Relaxed surfaces of MgSiO3 (Pbca)

Miller indices refer to the conventional cell with roughly a = 5.2 Å, b = 18.2 Å, c = 8.8 Å. A slab's termination, or an adsorbate's site, needn't be the most stable one. Unless it was free, the lattice is the bulk crystal's, which may come from another functional.

A (021) slab (32 Mg, 96 O and 32 Si atoms), relaxed in r2SCAN:
160
Lattice="5.1742 0 0 0 25.3607 0 0 0 26.6595" pbc="T T F"
O 2.57 11.829 7.116
O 0.017 24.51 7.116
O 4.032 5.5 7.192
O 3.73 18.181 7.192
Mg 4.452 0.836 7.724
O 3.663 2.749 7.715
Mg 3.295 7.197 7.743
O 2.453 9.059 7.691
Mg 3.309 13.516 7.724
O 4.098 15.429 7.715
Mg 4.466 19.878 7.743
O 0.134 21.739 7.691
Si 4.155 4.241 8.13
Si 2.403 10.626 8.114
Si 3.606 16.921 8.13
Si 0.184 23.307 8.114
O 2.771 0.303 8.5
O 4.99 12.983 8.5
O 1.646 6.588 8.566
O 0.941 19.268 8.566
O 0.584 4.073 8.695
O 2.004 16.754 8.695
Mg 2.082 2.139 8.869
O 0.9 10.555 8.93
Mg 0.505 14.82 8.869
O 1.687 23.235 8.93
Mg 0.988 8.392 8.972
Mg 1.6 21.072 8.972
O 0.31 1.198 9.337
O 2.277 13.879 9.337
Si 1.567 5.231 9.404
O 4.315 7.713 9.389
O 3.479 10.886 9.397
Si 4.959 11.681 9.425
Si 1.02 17.911 9.404
O 3.446 20.393 9.389
O 4.283 23.567 9.397
Si 2.803 24.362 9.425
O 3.109 4.544 9.482
O 4.652 17.225 9.482
Si 3.706 7.954 10.846
O 2.118 8.522 10.769
Si 4.055 20.634 10.846
O 0.469 21.202 10.769
Si 0.29 1.527 10.894
O 1.004 5.458 10.887
Si 2.297 14.207 10.894
O 1.583 18.138 10.887
O 1.749 2.328 10.962
O 5.019 12.03 10.984
O 0.838 15.008 10.962
O 2.743 24.71 10.984
O 4.316 2.644 11.271
O 3.445 15.324 11.271
O 4.706 9.138 11.47
O 3.055 21.818 11.47
Mg 4.453 4.842 11.585
Mg 3.319 11.199 11.638
Mg 3.309 17.522 11.585
Mg 4.442 23.879 11.638
O 3.651 6.716 11.893
O 4.111 19.397 11.893
O 0.182 0.339 11.978
Si 1.099 8.999 12.035
O 2.405 13.019 11.978
Si 1.488 21.68 12.035
Si 2.881 2.616 12.121
Si 4.88 15.296 12.121
O 1.655 10.422 12.456
O 0.932 23.103 12.456
O 2.859 4.117 12.635
O 4.902 16.797 12.635
Mg 1.902 5.873 12.67
Mg 0.685 18.553 12.67
Mg 0.696 12.204 12.755
Mg 1.891 24.885 12.755
O 1.069 7.798 13.111
O 1.518 20.478 13.111
O 2.785 1.424 13.194
O 4.976 14.104 13.194
O 0.198 5.134 13.465
O 4.105 11.44 13.548
O 2.389 17.815 13.465
O 3.656 24.121 13.548
Mg 4.478 7.034 13.905
Mg 3.283 19.714 13.905
Mg 4.49 0.685 13.989
O 0.272 2.441 14.024
Mg 3.272 13.365 13.989
O 2.315 15.121 14.024
O 3.52 8.816 14.203
O 4.242 21.496 14.203
Si 0.294 3.942 14.538
Si 2.293 16.623 14.538
Si 4.075 10.239 14.625
Si 3.686 22.919 14.625
O 2.769 6.219 14.681
O 4.992 18.9 14.681
O 1.523 12.522 14.767
O 1.064 25.202 14.767
Mg 1.855 8.04 15.022
Mg 0.732 20.72 15.022
Mg 1.866 1.716 15.074
Mg 0.722 14.396 15.074
O 0.468 10.1 15.19
O 2.119 22.781 15.19
O 1.729 3.914 15.388
O 0.858 16.595 15.388
O 4.337 4.23 15.697
O 0.156 7.209 15.676
O 3.425 16.91 15.697
O 2.432 19.889 15.676
O 3.591 1.1 15.773
Si 2.877 5.031 15.766
Si 1.468 11.284 15.813
O 4.17 13.78 15.773
Si 4.884 17.711 15.766
Si 1.119 23.965 15.813
O 3.056 10.717 15.89
O 4.705 23.397 15.89
O 0.522 2.014 17.178
Si 0.216 7.557 17.235
O 2.065 14.694 17.178
Si 2.372 20.237 17.235
Si 4.154 1.327 17.256
O 2.897 5.36 17.323
O 1.696 8.352 17.262
O 0.859 11.525 17.271
Si 3.607 14.008 17.256
O 4.864 18.04 17.323
O 0.891 21.032 17.262
O 1.728 24.206 17.271
O 4.274 8.684 17.729
Mg 4.187 10.847 17.687
O 3.487 21.364 17.729
Mg 3.575 23.527 17.687
Mg 4.67 4.419 17.791
Mg 3.092 17.099 17.791
O 3.171 2.484 17.965
O 4.591 15.165 17.965
O 3.528 12.65 18.093
O 4.233 25.331 18.093
O 0.184 6.255 18.16
O 2.403 18.936 18.16
Si 1.568 2.317 18.529
Si 2.771 8.612 18.546
Si 1.019 14.997 18.529
Si 4.99 21.292 18.546
O 1.076 3.809 18.944
Mg 1.865 5.722 18.935
Mg 1.879 12.041 18.916
O 1.511 16.489 18.944
Mg 0.722 18.403 18.935
Mg 0.708 24.721 18.916
O 2.721 10.179 18.968
O 5.041 22.86 18.968
O 1.444 1.058 19.468
O 2.604 7.409 19.543
O 1.143 13.738 19.468
O 5.157 20.089 19.543

A (001) slab (32 Mg, 96 O and 32 Si atoms), relaxed in r2SCAN:
160
Lattice="5.1742 0 0 0 18.238 0 0 0 31.9889" pbc="T T F"
O 0.387 5.673 7.119
O 2.2 14.792 7.119
O 3.375 8.001 7.348
O 4.386 17.12 7.348
Mg 1.772 6.959 7.521
Mg 0.815 16.078 7.521
Si 0.361 4.917 8.505
Si 2.226 14.036 8.505
O 0.358 3.314 8.594
Si 4.109 8.676 8.569
O 2.229 12.433 8.594
Si 3.652 17.795 8.569
O 3.54 1.157 8.654
O 4.221 10.276 8.654
Mg 1.934 2.224 8.805
O 0.578 8.184 8.825
Mg 0.653 11.343 8.805
O 2.009 17.303 8.825
O 1.813 5.537 9.134
O 0.774 14.656 9.134
O 4.394 5.481 9.592
O 3.368 14.6 9.592
O 3.168 8.168 9.904
O 4.594 17.287 9.904
Si 1.57 8.609 10.141
Si 1.017 17.728 10.141
O 1.032 1.112 10.211
Mg 4.51 2.265 10.17
O 2.815 3.357 10.194
Si 2.934 4.97 10.187
O 1.556 10.231 10.211
Mg 3.251 11.384 10.17
O 4.946 12.476 10.194
Si 4.827 14.089 10.187
O 0.985 7.862 11.41
O 1.602 16.981 11.41
Mg 4.45 6.897 11.469
Mg 3.311 16.016 11.469
O 0.237 3.428 11.569
O 2.87 5.678 11.607
O 2.35 12.547 11.569
O 4.892 14.797 11.607
O 3.576 1.244 11.747
O 4.186 10.363 11.747
Mg 1.864 2.243 11.765
Mg 0.723 11.362 11.765
Mg 1.906 6.845 12.937
Mg 0.682 15.964 12.937
Si 4.147 0.491 13.022
Si 0.268 4.165 12.976
O 0.192 5.776 12.991
O 3.619 7.989 12.999
Si 3.615 9.61 13.022
Si 2.319 13.284 12.976
O 2.395 14.895 12.991
O 4.142 17.108 12.999
O 0.564 0.956 13.297
O 2.024 10.075 13.297
O 1.735 3.591 13.54
O 0.852 12.71 13.54
O 4.321 3.594 14.043
O 3.44 12.713 14.043
O 3.144 0.959 14.29
O 4.617 10.078 14.29
Si 1.559 0.482 14.565
Si 2.859 4.166 14.602
O 2.769 5.776 14.585
Mg 4.483 6.855 14.63
O 1.031 7.981 14.583
Si 1.029 9.601 14.565
Si 4.903 13.285 14.602
O 4.992 14.895 14.585
Mg 3.278 15.974 14.63
O 1.556 17.1 14.583
O 0.982 1.229 15.845
O 1.605 10.348 15.845
Mg 4.444 2.247 15.888
Mg 3.318 11.366 15.888
O 2.812 3.447 16.019
O 0.225 5.672 15.97
O 4.949 12.566 16.019
O 2.362 14.791 15.97
Mg 1.857 6.872 16.101
O 3.569 7.89 16.144
Mg 0.731 15.991 16.101
O 4.192 17.009 16.144
O 3.618 1.138 17.406
Mg 1.896 2.264 17.359
O 0.182 3.343 17.404
Si 0.271 4.953 17.387
Si 4.146 8.637 17.424
O 4.143 10.257 17.406
Mg 0.691 11.383 17.359
O 2.405 12.462 17.404
Si 2.316 14.072 17.387
Si 3.616 17.756 17.424
O 0.557 8.16 17.699
O 2.03 17.279 17.699
O 1.734 5.525 17.946
O 0.853 14.644 17.946
O 4.322 5.528 18.449
O 3.439 14.647 18.449
O 3.151 8.163 18.691
O 4.611 17.282 18.691
O 1.032 1.13 18.99
O 2.779 3.343 18.998
Si 2.856 4.954 19.013
Si 1.56 8.628 18.967
O 1.555 10.249 18.99
O 4.982 12.462 18.998
Si 4.906 14.073 19.013
Si 1.028 17.747 18.967
Mg 4.493 2.274 19.052
Mg 3.269 11.393 19.052
Mg 4.451 6.876 20.224
O 0.989 7.875 20.242
Mg 3.31 15.995 20.224
O 1.599 16.994 20.242
O 0.283 3.441 20.382
O 2.824 5.691 20.42
O 2.304 12.56 20.382
O 4.937 14.81 20.42
Mg 1.863 2.222 20.519
Mg 0.724 11.341 20.519
O 3.572 1.257 20.579
O 4.189 10.376 20.579
Si 4.158 0.51 21.847
Si 0.347 4.149 21.802
O 0.228 5.762 21.795
Mg 1.923 6.854 21.819
O 3.619 8.007 21.777
Si 3.604 9.629 21.847
Si 2.24 13.268 21.802
O 2.359 14.881 21.795
Mg 0.664 15.973 21.819
O 4.143 17.126 21.777
O 0.58 0.951 22.084
O 2.007 10.07 22.084
O 1.806 3.638 22.397
O 0.781 12.757 22.397
O 4.4 3.582 22.855
O 3.361 12.701 22.855
O 3.165 0.935 23.164
Mg 4.521 6.895 23.184
O 4.596 10.054 23.164
Mg 3.24 16.014 23.184
O 0.953 7.962 23.334
O 1.634 17.081 23.334
Si 1.522 0.443 23.42
O 2.945 5.805 23.395
Si 1.065 9.562 23.42
O 4.816 14.924 23.395
Si 2.948 4.202 23.484
Si 4.813 13.321 23.484
Mg 4.359 2.16 24.468
Mg 3.402 11.279 24.468
O 0.788 1.118 24.641
O 1.799 10.237 24.641
O 2.974 3.446 24.87
O 4.787 12.565 24.87

A (011) slab (32 Mg, 96 O and 32 Si atoms), relaxed in r2SCAN with the first 100 atoms held:
160
Lattice="5.1742 0 0 0 20.2549 0 0 0 32.81" pbc="T T F"
Mg 1.847 4.319 11.534
Si 4.137 17.481 11.535
O 0.549 18.027 11.577
O 5.005 10.61 11.7
O 0.213 3.182 11.932
Si 4.137 6.482 11.956
O 4.961 13.33 11.974
Mg 3.29 9.657 12.213
O 4.146 16.011 12.217
O 0.549 6.176 12.409
O 3.137 18.457 12.467
O 1.559 8.622 12.659
Mg 0.703 14.976 12.663
O 2.8 1.196 12.944
O 2.374 11.303 12.902
Si 1.55 18.151 12.92
O 2.418 14.023 13.176
Mg 4.434 0.059 13.343
O 3.137 6.606 13.3
Si 1.55 7.152 13.341
Si 0.257 3.151 13.521
Mg 0.74 10.284 13.545
O 1.559 16.703 13.648
O 0.974 19.379 13.749
O 1.721 3.91 13.773
Si 2.33 12.567 13.865
O 4.2 9.384 14.024
O 0.169 1.706 14.234
O 4.308 4.13 14.228
Mg 3.29 15.71 14.182
O 0.866 12.292 14.616
O 5.005 14.716 14.609
Mg 1.884 0.712 14.661
O 0.974 7.038 14.819
Si 2.844 3.855 14.978
O 3.453 12.512 15.071
O 4.2 17.298 15.094
O 3.615 19.974 15.195
Mg 4.434 6.138 15.298
Si 4.917 13.271 15.322
Si 3.624 9.27 15.502
O 2.038 9.816 15.544
Mg 0.74 16.363 15.501
O 2.756 2.399 15.667
O 2.8 5.119 15.941
O 2.374 15.226 15.899
Si 3.624 18.526 15.923
Mg 4.471 1.446 16.18
O 3.615 7.8 16.184
O 4.625 10.246 16.434
O 2.038 18.22 16.376
O 1.028 0.411 16.626
Mg 1.884 6.765 16.63
O 0.213 3.092 16.869
Si 1.037 9.94 16.887
O 4.961 13.24 16.911
O 0.169 5.812 17.143
Mg 3.327 12.103 17.309
O 4.625 18.65 17.266
Si 1.037 19.196 17.308
Mg 1.847 2.073 17.512
Si 2.33 15.195 17.488
O 1.028 8.492 17.615
O 1.613 11.168 17.716
O 0.866 15.954 17.739
Si 0.257 4.356 17.832
O 3.561 1.173 17.991
Mg 4.471 7.499 18.149
O 2.418 13.75 18.201
O 3.453 16.174 18.194
O 1.721 4.081 18.583
O 2.756 6.505 18.576
Mg 0.703 12.756 18.628
O 1.613 19.082 18.786
Si 4.917 15.898 18.945
O 4.308 4.301 19.038
O 3.561 9.087 19.061
O 4.146 11.763 19.162
Si 2.844 5.06 19.289
Mg 3.327 18.182 19.265
Si 4.137 1.059 19.469
O 0.549 1.605 19.51
Mg 1.847 8.152 19.468
O 5.005 14.443 19.634
O 0.213 7.015 19.866
Si 4.137 10.315 19.89
O 4.961 17.163 19.908
Mg 3.29 13.49 20.147
O 4.146 19.844 20.151
O 0.549 10.009 20.343
O 3.137 2.035 20.401
O 1.559 12.454 20.593
Mg 0.703 18.809 20.597
O 2.374 15.136 20.836
Si 1.55 1.729 20.854
O 2.8 5.029 20.878
O 2.418 17.856 21.11
O 3.137 10.439 21.233
Mg 4.434 3.892 21.276
Si 1.55 10.985 21.275
O 4.443 13.642 7.161
O 3.751 16.328 7.364
Mg 0.936 12.862 7.706
O 2.237 11.416 7.92
Si 3.752 14.849 7.921
O 2.103 14.49 8.399
Mg 4.541 17.735 8.351
O 1.047 16.941 8.907
O 0.179 19.544 8.851
O 0.045 2.085 9.187
O 4.673 14.871 9.403
Si 1.094 15.419 9.397
Si 2.276 11.31 9.491
Si 0.183 0.618 9.762
O 0.843 12.135 9.824
Mg 1.684 18.499 9.846
O 3.527 17.74 10.082
Mg 4.36 3.385 10.297
O 2.274 9.884 10.26
O 3.425 12.259 10.257
O 1.646 0.284 10.586
O 2.655 2.715 10.757
Mg 0.664 9.028 10.888
O 1.665 15.241 10.882
O 4.242 0.495 11.026
Si 4.892 12.082 10.996
O 3.568 5.258 11.064
Si 2.774 1.219 11.343
O 4.232 7.932 11.278
Mg 3.362 14.351 11.257
O 1.645 0.279 21.532
Si 0.187 6.992 21.467
Mg 0.775 14.115 21.553
O 0.981 2.953 21.746
O 1.655 7.716 21.784
Si 2.305 16.384 21.814
O 4.252 13.225 21.929
Mg 3.251 19.438 21.922
O 0.068 5.496 22.053
O 4.233 7.927 22.224
Mg 1.773 4.826 22.513
O 4.862 18.581 22.55
O 0.838 16.206 22.553
O 0.94 10.726 22.728
Si 2.77 7.593 23.048
Mg 4.271 9.967 22.964
O 3.43 16.331 22.986
Si 4.863 17.156 23.319
Si 3.681 13.047 23.413
O 2.086 13.595 23.407
O 2.632 6.126 23.623
O 3.634 11.524 23.904
O 2.766 8.922 23.959
O 4.69 13.975 24.411
Mg 1.954 10.73 24.459
Si 1.164 13.617 24.889
O 4.824 17.05 24.89
Mg 3.523 15.604 25.104
O 1.164 12.138 25.446
O 1.856 14.824 25.649
